Relaxed crystal structures

AgMg2AlS4 (I-42m), relaxed in r2SCAN+rVV10:
{"group": "I-42m", "cell": {"a": 5.7, "c": 10.709}, "sites": [["Ag", "2a", 0, 0, 0], ["Mg", "4d", 0, 0.5, 0.25], ["Al", "2b", 0, 0, 0.5], ["S", "8i", 0.227, 0.227, 0.3772]]}

Ag2MgSnS4 (Pc), relaxed in r2SCAN+rVV10:
{"group": "Pn", "cell": {"a": 6.668, "b": 6.944, "c": 8.153, "beta": 90.09}, "sites": [["Ag", "2a", 0, 0.1657, 0], ["Mg", "2a", -0.0073, 0.1736, 0.5026], ["Ag", "2a", -0.0044, 0.6574, 0.2504], ["Sn", "2a", -0.0079, 0.6724, 0.7505], ["S", "2a", 0.3789, 0.1611, 0.0079], ["S", "2a", 0.3599, 0.177, 0.493], ["S", "2a", 0.3763, 0.6556, 0.2457], ["S", "2a", 0.3529, 0.6834, 0.7561]]}
